Relaxed structures: Li2RaGeSe4

A uniaxial stress strained Li2RaGeSe4 along [100]. Positive strain is tensile. Indices refer to the conventional cell of the ordered crystal (I-42m). The atoms and the rest of the lattice relaxed, so that the only stress is the imposed one.

Li2RaGeSe4 (I-42m), relaxed in SOGGA (VASP):
{"group": "I-42m", "cell": {"a": 6.989, "c": 8.384}, "sites": [["Ge", "2b", 0, 0, 0.5], ["Li", "4d", 0, 0.5, 0.25], ["Ra", "2a", 0, 0, 0], ["Se", "8i", 0.1945, 0.1945, 0.3365]]}

Li2RaGeSe4 (I-42m), -0.8% uniaxial strain along [100], relaxed in HSE06 (VASP):
{"group": "I222", "cell": {"a": 6.977, "b": 7.053, "c": 8.676}, "sites": [["Ge", "2c", 0, 0, 0.5], ["Li", "4j", 0, 0.5, 0.2485], ["Ra", "2a", 0, 0, 0], ["Se", "8k", 0.1925, 0.1913, 0.3399]]}

Li2RaGeSe4 (I-42m), -0.8% uniaxial strain along [100], relaxed in PBEsol (VASP):
{"group": "I222", "cell": {"a": 6.953, "b": 7.029, "c": 8.483}, "sites": [["Ge", "2c", 0, 0, 0.5], ["Li", "4j", 0, 0.5, 0.2494], ["Ra", "2a", 0, 0, 0], ["Se", "8k", 0.1947, 0.1939, 0.337]]}

Li2RaGeSe4 (I-42m), -0.8% uniaxial strain along [100], relaxed in r2SCAN (VASP):
{"group": "I222", "cell": {"a": 6.996, "b": 7.082, "c": 8.662}, "sites": [["Ge", "2c", 0, 0, 0.5], ["Li", "4j", 0, 0.5, 0.2474], ["Ra", "2a", 0, 0, 0], ["Se", "8k", 0.1929, 0.1918, 0.3402]]}

Li2RaGeSe4 (I-42m), -0.8% uniaxial strain along [100], relaxed in SOGGA (VASP):
{"group": "I222", "cell": {"a": 6.933, "b": 7.013, "c": 8.404}, "sites": [["Ge", "2c", 0, 0, 0.5], ["Li", "4j", 0, 0.5, 0.2489], ["Ra", "2a", 0, 0, 0], ["Se", "8k", 0.1951, 0.1941, 0.3365]]}

Li2RaGeSe4 (I-42m), -1.6% uniaxial strain along [100], relaxed in HSE06 (VASP):
{"group": "I222", "cell": {"a": 6.92, "b": 7.072, "c": 8.705}, "sites": [["Ge", "2c", 0, 0, 0.5], ["Li", "4j", 0, 0.5, 0.2477], ["Ra", "2a", 0, 0, 0], ["Se", "8k", 0.1931, 0.191, 0.34]]}

Li2RaGeSe4 (I-42m), -1.6% uniaxial strain along [100], relaxed in PBEsol (VASP):
{"group": "I222", "cell": {"a": 6.897, "b": 7.047, "c": 8.508}, "sites": [["Ge", "2c", 0, 0, 0.5], ["Li", "4j", 0, 0.5, 0.2484], ["Ra", "2a", 0, 0, 0], ["Se", "8k", 0.1952, 0.1935, 0.337]]}

Li2RaGeSe4 (I-42m), -1.6% uniaxial strain along [100], relaxed in r2SCAN (VASP):
{"group": "I222", "cell": {"a": 6.94, "b": 7.099, "c": 8.688}, "sites": [["Ge", "2c", 0, 0, 0.5], ["Li", "4j", 0, 0.5, 0.2468], ["Ra", "2a", 0, 0, 0], ["Se", "8k", 0.1934, 0.1914, 0.3402]]}

Li2RaGeSe4 (I-42m), -1.6% uniaxial strain along [100], relaxed in SOGGA (VASP):
{"group": "I222", "cell": {"a": 6.877, "b": 7.031, "c": 8.431}, "sites": [["Ge", "2c", 0, 0, 0.5], ["Li", "4j", 0, 0.5, 0.2482], ["Ra", "2a", 0, 0, 0], ["Se", "8k", 0.1955, 0.1939, 0.3365]]}

Li2RaGeSe4 (I-42m), -2.4% uniaxial strain along [100], relaxed in HSE06 (VASP):
{"group": "I222", "cell": {"a": 6.864, "b": 7.093, "c": 8.732}, "sites": [["Ge", "2c", 0, 0, 0.5], ["Li", "4j", 0, 0.5, 0.2469], ["Ra", "2a", 0, 0, 0], ["Se", "8k", 0.1936, 0.1907, 0.3402]]}

Li2RaGeSe4 (I-42m), -2.4% uniaxial strain along [100], relaxed in PBEsol (VASP):
{"group": "I222", "cell": {"a": 6.84, "b": 7.067, "c": 8.535}, "sites": [["Ge", "2c", 0, 0, 0.5], ["Li", "4j", 0, 0.5, 0.2477], ["Ra", "2a", 0, 0, 0], ["Se", "8k", 0.1957, 0.1933, 0.337]]}

Li2RaGeSe4 (I-42m), -2.4% uniaxial strain along [100], relaxed in r2SCAN (VASP):
{"group": "I222", "cell": {"a": 6.883, "b": 7.12, "c": 8.716}, "sites": [["Ge", "2c", 0, 0, 0.5], ["Li", "4j", 0, 0.5, 0.2464], ["Ra", "2a", 0, 0, 0], ["Se", "8k", 0.1939, 0.1911, 0.3403]]}

Li2RaGeSe4 (I-42m), -2.4% uniaxial strain along [100], relaxed in SOGGA (VASP):
{"group": "I222", "cell": {"a": 6.821, "b": 7.052, "c": 8.457}, "sites": [["Ge", "2c", 0, 0, 0.5], ["Li", "4j", 0, 0.5, 0.2475], ["Ra", "2a", 0, 0, 0], ["Se", "8k", 0.196, 0.1936, 0.3365]]}

Li2RaGeSe4 (I-42m), -2.4% uniaxial strain along [100], other dimensions held, relaxed in HSE06 (VASP):
{"group": "I222", "cell": {"a": 6.864, "b": 7.033, "c": 8.649}, "sites": [["Ge", "2c", 0, 0, 0.5], ["Li", "4j", 0, 0.5, 0.2476], ["Ra", "2a", 0, 0, 0], ["Se", "8k", 0.1939, 0.1918, 0.3394]]}

Li2RaGeSe4 (I-42m), -2.4% uniaxial strain along [100], other dimensions held, relaxed in PBEsol (VASP):
{"group": "I222", "cell": {"a": 6.84, "b": 7.009, "c": 8.46}, "sites": [["Ge", "2c", 0, 0, 0.5], ["Li", "4j", 0, 0.5, 0.2489], ["Ra", "2a", 0, 0, 0], ["Se", "8k", 0.196, 0.1943, 0.3364]]}

Li2RaGeSe4 (I-42m), -2.4% uniaxial strain along [100], other dimensions held, relaxed in r2SCAN (VASP):
{"group": "I222", "cell": {"a": 6.883, "b": 7.053, "c": 8.641}, "sites": [["Ge", "2c", 0, 0, 0.5], ["Li", "4j", 0, 0.5, 0.2474], ["Ra", "2a", 0, 0, 0], ["Se", "8k", 0.1942, 0.1922, 0.3396]]}

Li2RaGeSe4 (I-42m), -2.4% uniaxial strain along [100], other dimensions held, relaxed in SOGGA (VASP):
{"group": "I222", "cell": {"a": 6.821, "b": 6.989, "c": 8.383}, "sites": [["Ge", "2c", 0, 0, 0.5], ["Li", "4j", 0, 0.5, 0.2479], ["Ra", "2a", 0, 0, 0], ["Se", "8k", 0.1964, 0.1947, 0.3359]]}
